Relaxed point defects in BaLiAlAs2 (Fddd)

Each is one defect in a periodic cell, named by the atoms that it adds and removes. Nearby atoms may have rearranged, and its site needn't be the most stable one. Unless it was free, the lattice is the bulk crystal's, which may come from another functional.

Li in place of one Al atom (Al35As72Ba36Li37, charge -2), relaxed in r2SCAN:
180
Lattice="12.5778 12.5844 0 12.5778 -12.5844 0 12.5778 0 -13.414" pbc="T T T"
Li 24.161 -9.49 -13.413
Al 22.017 -7.347 -13.41
Li 26.217 -7.335 -13.368
Li 19.915 -5.244 -13.411
Li 28.298 -5.239 -13.413
Al 17.813 -3.141 -13.412
Al 26.199 -3.127 -13.409
Li 24.111 -1.046 -13.408
Li 32.487 -1.046 -13.405
Al 22.031 1.044 -13.409
Al 30.377 1.052 -13.407
Li 19.921 3.142 -13.407
Li 28.297 3.142 -13.408
Al 17.804 5.227 -13.409
Al 26.208 5.223 -13.409
Li 24.11 7.335 -13.412
Li 26.192 9.431 -13.369
Al 22.026 9.454 -13.408
As 21.929 -9.372 -11.978
As 22.091 -5.316 -11.967
As 30.474 -5.315 -11.97
As 17.739 -5.169 -11.965
As 26.127 -5.133 -11.964
As 17.901 -1.115 -11.981
As 26.279 -1.108 -11.96
As 34.659 -1.111 -11.973
As 21.942 -0.976 -11.958
As 30.308 -0.974 -11.961
As 22.099 3.072 -11.964
As 30.467 3.074 -11.958
As 17.75 3.208 -11.973
As 26.129 3.206 -11.958
As 26.282 7.23 -11.966
As 21.934 7.412 -11.968
As 26.293 -9.409 -11.892
As 13.537 -1.077 -11.893
Ba 15.651 1.041 -10.187
Ba 11.604 1.054 -10.186
Ba 24.151 -7.379 -10.104
Ba 19.952 -7.344 -10.056
Ba 28.287 -3.159 -10.058
Ba 15.682 -3.11 -10.106
Ba 19.881 -3.142 -10.055
Ba 32.518 1.041 -10.07
Ba 19.892 1.057 -10.072
Ba 15.729 5.213 -10.091
Ba 19.888 5.24 -10.066
Ba 24.125 5.254 -10.058
Ba 19.945 9.44 -10.065
Ba 24.103 9.467 -10.093
Ba 24.111 -3.157 -10.047
Ba 24.093 1.045 -10.043
Ba 28.316 1.051 -10.043
Ba 28.299 5.251 -10.047
As 17.75 -9.507 -8.158
As 22.096 -9.362 -8.158
As 21.937 -5.31 -8.156
As 17.894 -5.178 -8.155
As 17.735 -1.125 -8.16
As 26.127 -1.133 -8.167
As 22.08 -0.981 -8.156
As 30.482 -0.98 -8.159
As 21.926 3.076 -8.161
As 26.28 3.228 -8.165
As 13.547 -5.316 -8.149
As 26.284 -5.171 -8.148
As 9.358 -1.126 -8.148
As 13.703 -0.969 -8.126
As 13.55 3.065 -8.129
As 17.895 3.222 -8.146
As 17.746 7.275 -8.149
As 22.085 7.406 -8.148
Al 15.722 -9.439 -6.708
Li 19.92 -9.436 -6.71
Al 13.625 -7.344 -6.701
Li 17.821 -7.344 -6.697
Al 22.014 -7.337 -6.716
Al 11.528 -5.249 -6.701
Li 15.721 -5.247 -6.707
Al 19.916 -5.244 -6.704
Li 24.109 -5.24 -6.707
Li 13.627 -3.147 -6.7
Al 17.815 -3.15 -6.716
Li 22.011 -3.144 -6.696
Al 26.205 -3.143 -6.701
Al 7.34 -1.052 -6.698
Li 28.298 -1.051 -6.714
Li 11.528 -1.046 -6.708
Al 15.723 -1.044 -6.702
Li 19.91 -1.05 -6.71
Al 24.109 -1.049 -6.707
Li 9.439 1.048 -6.713
Al 13.626 1.049 -6.695
Li 17.815 1.048 -6.712
Al 22.011 1.048 -6.716
Li 26.204 1.048 -6.721
Al 30.396 1.049 -6.716
Al 11.53 3.141 -6.702
Li 15.724 3.143 -6.708
Al 19.914 3.149 -6.698
Li 24.109 3.148 -6.713
Li 13.627 5.243 -6.7
Al 17.821 5.248 -6.709
Li 22.01 5.239 -6.695
Al 15.725 7.346 -6.701
Li 19.915 7.341 -6.704
Li 17.821 9.442 -6.696
Al 22.009 9.434 -6.709
As 15.642 -7.421 -5.257
As 19.998 -7.266 -5.259
As 11.452 -3.226 -5.256
As 19.833 -3.22 -5.261
As 15.803 -3.077 -5.255
As 24.189 -3.066 -5.255
As 7.259 0.976 -5.262
As 24.038 0.979 -5.295
As 19.994 1.122 -5.26
As 28.37 1.118 -5.294
As 11.449 5.175 -5.256
As 19.839 5.173 -5.253
As 15.802 5.323 -5.254
As 24.186 5.31 -5.253
As 15.645 9.371 -5.255
As 19.992 9.51 -5.251
As 15.656 0.977 -5.246
As 11.597 1.121 -5.244
Ba 9.448 -5.265 -3.36
Ba 17.831 -5.263 -3.35
Ba 9.415 -1.056 -3.36
Ba 13.637 -1.051 -3.367
Ba 17.813 -1.052 -3.355
Ba 9.438 3.149 -3.356
Ba 13.614 3.148 -3.366
Ba 17.836 3.152 -3.361
Ba 17.802 7.363 -3.359
Ba 17.771 -9.462 -3.314
Ba 13.617 -5.278 -3.335
Ba 21.997 -5.224 -3.35
Ba 5.215 -0.996 -3.303
Ba 22.056 -1.025 -3.313
Ba 22.037 3.093 -3.303
Ba 13.634 7.374 -3.337
Ba 13.651 -9.487 -3.239
Ba 26.178 -1.001 -3.239
As 11.606 -3.21 -1.454
As 24.082 0.962 -1.518
As 3.17 1.133 -1.517
As 15.647 5.306 -1.452
As 15.791 -7.409 -1.436
As 11.461 -7.262 -1.433
As 19.992 -3.218 -1.444
As 7.26 -3.071 -1.446
As 15.642 -3.064 -1.447
As 7.454 0.976 -1.447
As 15.787 0.978 -1.45
As 11.467 1.118 -1.448
As 19.8 1.12 -1.444
As 11.611 5.16 -1.449
As 19.993 5.167 -1.447
As 7.261 5.314 -1.443
As 15.792 9.357 -1.436
As 11.462 9.504 -1.434
Al 11.534 -5.233 -0.003
Li 9.435 -3.145 -0.002
Li 17.817 -3.144 -0.002
Li 3.091 -0.997 0
Al 7.348 -1.045 -0.002
Al 15.715 -1.041 -0.001
Li 1.047 1.049 -0.001
Li 13.627 1.049 0
Li 22.005 1.037 -0.046
Li 5.249 1.059 -0.048
Al 3.083 3.082 0
Al 11.538 3.138 -0.002
Al 19.906 3.143 0
Li 9.437 5.241 -0.003
Li 17.819 5.242 -0.001
Al 7.338 7.34 -0.004
Al 15.72 7.33 -0.003
Al 11.593 11.599 0

One Li vacancy (Al36As72Ba36Li35, charge -1), relaxed in r2SCAN:
179
Lattice="12.5778 12.5844 0 12.5778 -12.5844 0 12.5778 0 -13.414" pbc="T T T"
Li 24.109 -9.439 -13.413
Al 22.013 -7.34 -13.412
Li 19.915 -5.242 -13.412
Li 28.296 -5.245 -13.412
Al 26.211 -3.151 -13.37
Al 17.816 -3.144 -13.412
Li 15.721 -1.047 -13.413
Al 13.626 1.049 -13.412
Al 17.816 5.243 -13.413
Al 26.195 5.25 -13.369
Li 24.111 7.344 -13.412
As 26.282 -9.513 -11.965
As 21.939 -9.361 -11.961
As 22.089 -5.314 -11.969
As 30.474 -5.315 -11.969
As 17.742 -5.17 -11.968
As 26.126 -5.21 -11.96
As 17.891 -1.123 -11.962
As 34.668 -1.121 -11.967
As 13.548 -0.972 -11.964
As 21.933 -0.967 -11.989
As 30.315 -0.962 -11.986
As 22.094 3.062 -11.987
As 30.474 3.067 -11.99
As 17.739 3.221 -11.965
As 26.282 7.309 -11.962
As 21.933 7.417 -11.967
As 26.281 -1.154 -11.938
As 26.127 3.254 -11.935
Ba 19.921 -7.346 -10.065
Ba 24.095 -7.338 -10.054
Ba 15.735 -3.147 -10.053
Ba 19.912 -3.139 -10.063
Ba 24.154 -3.135 -10.084
Ba 28.282 -3.133 -10.069
Ba 15.709 1.049 -10.05
Ba 24.133 1.043 -10.147
Ba 32.463 1.045 -10.074
Ba 11.544 1.05 -10.051
Ba 19.948 1.054 -10.074
Ba 28.278 1.056 -10.147
Ba 15.726 5.242 -10.059
Ba 19.903 5.238 -10.06
Ba 24.127 5.233 -10.068
Ba 28.256 5.234 -10.085
Ba 19.929 9.447 -10.06
Ba 24.105 9.441 -10.059
As 17.733 -9.515 -8.171
As 22.086 -9.364 -8.153
As 13.546 -5.313 -8.151
As 21.933 -5.317 -8.159
As 17.896 -5.169 -8.158
As 9.356 -1.122 -8.157
As 17.743 -1.122 -8.155
As 26.129 -1.12 -8.151
As 13.704 -0.978 -8.157
As 22.097 -0.971 -8.169
As 30.47 -0.98 -8.158
As 13.548 3.076 -8.159
As 21.938 3.079 -8.159
As 17.896 3.221 -8.155
As 17.743 7.267 -8.152
As 22.086 7.417 -8.15
As 26.284 -5.172 -8.149
As 26.278 3.219 -8.15
Li 19.909 -9.438 -6.72
Li 17.816 -7.342 -6.714
Al 22.011 -7.341 -6.712
Al 11.53 -5.24 -6.699
Li 15.722 -5.241 -6.711
Al 19.915 -5.243 -6.71
Li 24.107 -5.245 -6.711
Al 9.433 -3.142 -6.708
Li 13.626 -3.141 -6.696
Al 17.817 -3.144 -6.712
Li 22.015 -3.143 -6.714
Al 26.203 -3.145 -6.711
Al 7.335 -1.046 -6.709
Li 11.533 -1.046 -6.706
Al 15.72 -1.048 -6.7
Li 19.92 -1.047 -6.72
Al 24.111 -1.046 -6.71
Li 28.299 -1.047 -6.713
Al 13.626 1.049 -6.71
Li 17.818 1.049 -6.707
Li 26.204 1.049 -6.708
Al 30.391 1.048 -6.722
Li 9.435 1.05 -6.707
Al 22.016 1.052 -6.721
Al 11.532 3.147 -6.7
Li 15.718 3.145 -6.706
Al 19.918 3.146 -6.709
Li 24.108 3.147 -6.713
Al 28.297 3.145 -6.71
Li 13.626 5.239 -6.696
Al 17.819 5.241 -6.708
Li 22.012 5.245 -6.703
Al 26.204 5.245 -6.711
Al 15.723 7.339 -6.699
Li 19.914 7.343 -6.705
Li 17.818 9.438 -6.702
As 15.649 -7.412 -5.262
As 19.987 -7.266 -5.265
As 11.449 -3.214 -5.256
As 19.842 -3.218 -5.267
As 15.802 -3.072 -5.257
As 24.181 -3.073 -5.261
As 7.258 0.98 -5.271
As 15.643 0.976 -5.263
As 24.027 0.977 -5.262
As 11.609 1.124 -5.261
As 19.993 1.121 -5.27
As 28.38 1.123 -5.26
As 11.449 5.171 -5.258
As 19.837 5.169 -5.26
As 15.803 5.313 -5.255
As 24.184 5.322 -5.257
As 15.645 9.362 -5.259
As 19.993 9.516 -5.258
Ba 13.637 -9.436 -3.361
Ba 17.803 -9.445 -3.363
Ba 13.615 -5.22 -3.352
Ba 17.824 -5.242 -3.356
Ba 22.005 -5.242 -3.355
Ba 5.258 -1.045 -3.363
Ba 22.024 -1.041 -3.363
Ba 26.191 -1.049 -3.362
Ba 21.993 3.145 -3.364
Ba 9.449 -5.236 -3.347
Ba 9.429 -1.023 -3.339
Ba 13.647 -1.001 -3.262
Ba 17.802 -1.04 -3.341
Ba 9.447 3.139 -3.341
Ba 13.603 3.1 -3.262
Ba 17.82 3.122 -3.341
Ba 13.635 7.319 -3.35
Ba 17.8 7.335 -3.347
As 15.801 -7.416 -1.453
As 11.449 -7.273 -1.455
As 7.373 0.975 -1.459
As 15.835 0.976 -1.481
As 24.188 0.976 -1.454
As 3.064 1.122 -1.452
As 11.417 1.122 -1.479
As 19.879 1.125 -1.458
As 15.802 9.371 -1.455
As 11.451 9.514 -1.452
As 11.616 -3.219 -1.432
As 19.992 -3.22 -1.449
As 7.258 -3.074 -1.448
As 15.637 -3.066 -1.429
As 11.615 5.164 -1.43
As 19.993 5.173 -1.45
As 7.26 5.319 -1.447
As 15.635 5.316 -1.431
Al 15.719 -9.44 -0.005
Li 13.624 -7.352 -0.009
Al 11.536 -5.251 -0.005
Al 19.915 -5.243 -0.003
Li 9.444 -3.135 -0.006
Li 17.805 -3.131 -0.003
Al 7.328 -1.043 -0.007
Li 11.591 -0.987 0
Al 15.666 -0.99 -0.003
Li 19.918 -1.043 -0.002
Al 24.111 -1.045 -0.005
Li 5.229 1.047 -0.001
Al 17.827 1.044 -0.045
Al 9.425 1.056 -0.044
Li 22.024 1.052 -0.001
Li 7.333 3.143 -0.001
Al 11.587 3.088 -0.002
Li 15.66 3.085 0
Al 19.924 3.143 -0.007
Li 9.448 5.23 -0.002
Li 17.809 5.235 -0.006
Al 15.717 7.349 -0.005
Al 9.435 9.441 0.001
Li 13.628 9.451 -0.009
